Relaxed surfaces of LaCrCoSi2 (P4/nmm)

Miller indices refer to the conventional cell with roughly a = 4.0 Å, c = 10.2 Å. A slab's termination, or an adsorbate's site, needn't be the most stable one. Unless it was free, the lattice is the bulk crystal's, which may come from another functional.

A (001) slab (4 Co, 4 Cr, 4 La and 8 Si atoms), relaxed in PBEsol with the first 10 atoms held:
20
Lattice="3.962 0 0 0 3.962 0 0 0 35.0863" pbc="T T F"
Si 2.972 2.972 12.746
Cr 2.972 0.991 14.152
Cr 0.991 2.972 14.152
Si 0.991 0.991 15.559
La 2.972 2.972 16.866
Si 0.991 0.991 18.221
Co 2.972 0.991 19.353
Co 0.991 2.972 19.353
Si 2.972 2.972 20.484
La 0.991 0.991 21.839
Si 0.991 0.991 7.981
Co 2.972 0.991 8.979
Co 0.991 2.972 8.979
Si 2.972 2.972 10.07
La 0.991 0.991 11.454
Si 2.972 2.972 23.155
Cr 2.972 0.991 24.564
Cr 0.991 2.972 24.563
Si 0.991 0.991 25.994
La 2.972 2.972 27.111

A (001) slab (8 Co, 8 Cr, 8 La and 16 Si atoms), relaxed in PBEsol with the first 22 atoms held:
40
Lattice="5.6032 0 0 0 5.6032 0 0 0 36.4414" pbc="T T F"
La 1.401 0 12.794
La 4.202 2.802 12.794
Si 4.202 0 14.101
Si 1.401 2.802 14.101
Cr 0 1.401 15.507
Cr 2.802 1.401 15.507
Cr 0 4.202 15.507
Cr 2.802 4.202 15.507
Si 1.401 0 16.914
Si 4.202 2.802 16.914
La 4.202 0 18.221
La 1.401 2.802 18.221
Si 1.401 0 19.576
Si 4.202 2.802 19.576
Co 0 1.401 20.708
Co 2.802 1.401 20.708
Co 0 4.202 20.708
Co 2.802 4.202 20.708
Si 4.202 0 21.839
Si 1.401 2.802 21.839
La 1.401 0 23.194
La 4.202 2.802 23.194
La 4.202 0 8.104
Si 1.401 0 9.206
Si 4.202 2.802 9.206
Co 0.018 1.419 10.306
Co 2.783 1.42 10.307
Co 0.019 4.183 10.307
Co 2.783 4.184 10.306
Si 4.202 0 11.395
Si 1.401 2.802 11.485
Si 4.202 0 24.398
Si 1.401 2.802 24.636
Cr 2.878 1.325 25.9
Cr 5.527 1.325 25.899
Cr 2.878 4.278 25.899
Cr 5.527 4.279 25.9
Si 1.401 0 27.262
Si 4.202 2.802 27.262
La 1.401 2.802 28.359

A (103) slab (16 Co, 16 Cr, 16 La and 32 Si atoms), relaxed in PBEsol:
80
Lattice="3.962 0 0 0 31.5883 0 0 0 24.7718" pbc="T T F"
Cr 0.991 4.453 8.128
Cr 0.991 20.247 8.128
Co 2.972 12.466 8.193
Co 2.972 28.26 8.193
Si 0.991 2.075 8.32
Si 0.991 17.869 8.32
Si 2.972 10.27 8.362
La 2.972 15.652 8.362
Si 2.972 26.064 8.362
La 2.972 31.446 8.362
La 0.991 7.959 8.522
La 0.991 23.753 8.522
Si 0.991 13.258 8.653
Si 0.991 29.052 8.653
Si 2.972 5.622 8.9
Si 2.972 21.417 8.9
Co 0.991 10.977 9.148
Co 0.991 26.771 9.148
Cr 2.972 3.148 9.192
Cr 2.972 18.942 9.192
Co 2.972 9.484 10.472
Co 2.972 25.278 10.472
Cr 0.991 1.51 10.661
Si 0.991 14.927 10.684
Cr 0.991 17.304 10.661
Si 0.991 30.721 10.684
Si 2.972 7.262 10.853
La 2.972 12.621 10.948
Si 2.972 23.056 10.853
La 2.972 28.415 10.948
La 0.991 4.904 11.185
La 0.991 20.698 11.185
Si 0.991 10.226 11.277
Si 0.991 26.02 11.277
Si 2.972 2.586 11.539
Si 2.972 18.38 11.539
Cr 2.972 0.163 11.683
Co 0.991 8.009 11.726
Cr 2.972 15.957 11.683
Co 0.991 23.803 11.726
Co 2.972 6.575 13.045
Co 2.972 22.369 13.045
Cr 0.991 14.421 13.089
Cr 0.991 30.215 13.089
Si 0.991 11.998 13.233
Si 0.991 27.792 13.233
Si 2.972 4.358 13.494
Si 2.972 20.152 13.494
La 2.972 9.68 13.587
La 2.972 25.474 13.587
La 0.991 1.962 13.824
La 0.991 17.757 13.824
Si 0.991 7.322 13.919
Si 0.991 23.116 13.919
Cr 2.972 13.074 14.111
Si 2.972 15.451 14.087
Cr 2.972 28.868 14.111
Si 2.972 31.245 14.087
Co 0.991 5.1 14.299
Co 0.991 20.894 14.299
Co 2.972 3.607 15.624
Cr 0.991 11.436 15.58
Co 2.972 19.401 15.624
Cr 0.991 27.23 15.58
Si 0.991 8.961 15.872
Si 0.991 24.755 15.872
Si 2.972 1.326 16.119
Si 2.972 17.12 16.119
La 2.972 6.624 16.25
La 2.972 22.419 16.25
Si 0.991 4.314 16.409
La 0.991 14.726 16.41
Si 0.991 20.108 16.409
La 0.991 30.52 16.41
Si 2.972 12.508 16.452
Si 2.972 28.303 16.452
Co 0.991 2.118 16.579
Cr 2.972 10.131 16.644
Co 0.991 17.912 16.579
Cr 2.972 25.925 16.644

A (102) slab (16 Co, 16 Cr, 16 La and 32 Si atoms), relaxed in PBEsol:
80
Lattice="3.962 0 0 0 26.1508 0 0 0 28.0423" pbc="T T F"
Si 2.972 6.601 7.959
Si 2.972 19.676 7.959
La 0.991 4.28 8.537
La 0.991 17.355 8.537
Cr 0.991 0.677 8.717
Cr 0.991 13.752 8.717
Co 0.991 7.007 8.776
Co 0.991 20.083 8.776
Si 2.972 1.952 9.311
Si 2.972 15.027 9.311
Si 0.991 11.455 9.358
Si 0.991 24.53 9.358
La 2.972 9.116 9.819
La 2.972 22.191 9.819
Cr 2.972 12.625 10.001
Cr 2.972 25.701 10.001
Co 2.972 5.98 10.233
Co 2.972 19.055 10.233
Si 0.991 6.836 10.947
Si 0.991 19.912 10.947
Si 2.972 3.86 10.966
Si 2.972 16.935 10.966
La 0.991 1.584 11.698
Co 0.991 4.72 11.711
Cr 0.991 11.202 11.728
La 0.991 14.659 11.698
Co 0.991 17.795 11.711
Cr 0.991 24.278 11.728
Si 0.991 8.901 12.394
Si 2.972 12.403 12.425
Si 0.991 21.976 12.394
Si 2.972 25.479 12.425
Co 2.972 3.541 13.24
La 2.972 6.717 13.244
Cr 2.972 10.084 13.188
Co 2.972 16.616 13.24
La 2.972 19.792 13.244
Cr 2.972 23.159 13.188
Si 0.991 4.422 13.944
Si 0.991 17.498 13.944
Si 2.972 1.45 14.098
Si 2.972 14.525 14.098
Co 0.991 2.331 14.802
La 0.991 12.231 14.799
Co 0.991 15.406 14.802
La 0.991 25.306 14.799
Cr 0.991 8.864 14.854
Cr 0.991 21.939 14.854
Si 0.991 6.544 15.617
Si 2.972 10.047 15.648
Si 0.991 19.619 15.617
Si 2.972 23.122 15.648
Co 2.972 1.152 16.331
La 2.972 4.289 16.344
Cr 2.972 7.745 16.315
Co 2.972 14.228 16.331
La 2.972 17.364 16.344
Cr 2.972 20.821 16.315
Si 0.991 2.012 17.076
Si 2.972 12.111 17.095
Si 0.991 15.088 17.076
Si 2.972 25.187 17.095
Co 0.991 12.968 17.809
Co 0.991 26.043 17.809
Cr 0.991 6.322 18.041
Cr 0.991 19.397 18.041
La 0.991 9.832 18.224
La 0.991 22.907 18.224
Si 0.991 3.92 18.731
Si 2.972 7.493 18.684
Si 0.991 16.996 18.731
Si 2.972 20.568 18.684
Cr 2.972 5.195 19.325
Co 2.972 11.94 19.266
Cr 2.972 18.271 19.325
Co 2.972 25.016 19.266
La 2.972 1.592 19.505
La 2.972 14.668 19.505
Si 0.991 12.346 20.083
Si 0.991 25.422 20.083

A (104) slab (20 Co, 20 Cr, 20 La and 40 Si atoms, net moment 0.2 μB), relaxed in PBEsol with the first 50 atoms held:
100
Lattice="3.962 0 0 0 37.9125 0 0 0 28.7721" pbc="T T F"
Co 2.972 8.65 12.168
Cr 2.972 18.128 12.168
Co 2.972 27.606 12.168
Cr 2.972 37.084 12.168
Si 2.972 1.6 12.257
La 0.991 3.973 12.262
Si 2.972 6.373 12.308
Si 2.972 20.556 12.257
La 0.991 22.929 12.262
Si 2.972 25.329 12.308
Si 0.991 9.271 13.114
Si 0.991 28.227 13.114
La 2.972 11.671 13.16
Si 0.991 14.044 13.166
La 2.972 30.627 13.16
Si 0.991 33 13.166
Co 0.991 6.994 13.255
Cr 0.991 16.472 13.255
Co 0.991 25.95 13.255
Cr 0.991 35.428 13.255
Co 2.972 5.338 14.342
Cr 2.972 14.816 14.342
Co 2.972 24.294 14.342
Cr 2.972 33.772 14.342
La 0.991 0.661 14.436
Si 2.972 17.244 14.431
La 0.991 19.617 14.436
Si 2.972 36.2 14.431
Si 2.972 3.06 14.482
Si 2.972 22.017 14.482
Si 0.991 5.959 15.288
La 2.972 8.358 15.334
Si 0.991 10.732 15.339
Si 0.991 24.915 15.288
La 2.972 27.315 15.334
Si 0.991 29.688 15.339
Co 0.991 3.681 15.428
Cr 0.991 13.16 15.428
Co 0.991 22.638 15.428
Cr 0.991 32.116 15.428
Co 2.972 2.025 16.515
Cr 2.972 11.503 16.515
Co 2.972 20.981 16.515
Cr 2.972 30.46 16.515
Si 2.972 13.931 16.604
La 0.991 16.305 16.61
Si 2.972 32.887 16.604
La 0.991 35.261 16.61
Si 2.972 18.704 16.656
Si 2.972 37.66 16.656
Si 2.972 31.925 8.047
La 0.991 29.689 8.092
Co 2.972 34.125 8.222
Si 0.991 34.857 8.786
La 2.972 37.286 8.767
Si 0.991 1.608 8.947
Co 0.991 32.519 8.952
Cr 0.991 3.986 9.164
Cr 2.972 2.518 10.012
Si 2.972 5.017 10.114
La 0.991 7.39 10.067
Si 2.972 28.58 10.1
Co 2.972 30.856 10.054
Si 2.972 9.715 10.201
La 0.991 26.315 10.25
Co 2.972 11.906 10.374
La 2.972 15.02 10.906
Si 0.991 12.61 10.972
Si 0.991 17.23 10.991
Si 0.991 31.5 10.979
La 2.972 33.919 10.984
Si 0.991 36.278 10.963
Co 0.991 10.298 11.107
Co 0.991 29.223 11.08
Cr 0.991 0.739 11.191
Cr 0.991 19.559 11.351
Co 0.991 19.397 17.235
Si 0.991 21.585 17.403
Co 0.991 0.4 17.548
Si 0.991 2.663 17.49
La 2.972 5.076 17.503
Si 0.991 7.427 17.489
La 2.972 23.905 17.532
Si 0.991 26.279 17.483
Cr 0.991 9.838 17.613
Cr 0.991 28.783 17.613
Cr 2.972 8.373 18.457
Cr 2.972 27.281 18.454
Si 2.972 10.657 18.653
Co 2.972 36.636 18.652
Si 2.972 29.642 18.771
La 0.991 31.89 18.842
Si 2.972 34.317 18.806
Co 0.991 35.041 19.391
Si 0.991 37.24 19.525
La 2.972 1.655 19.692
Si 0.991 4.034 19.663
Cr 0.991 6.504 19.715
Si 2.972 7.417 20.533
Cr 2.972 5.043 20.653
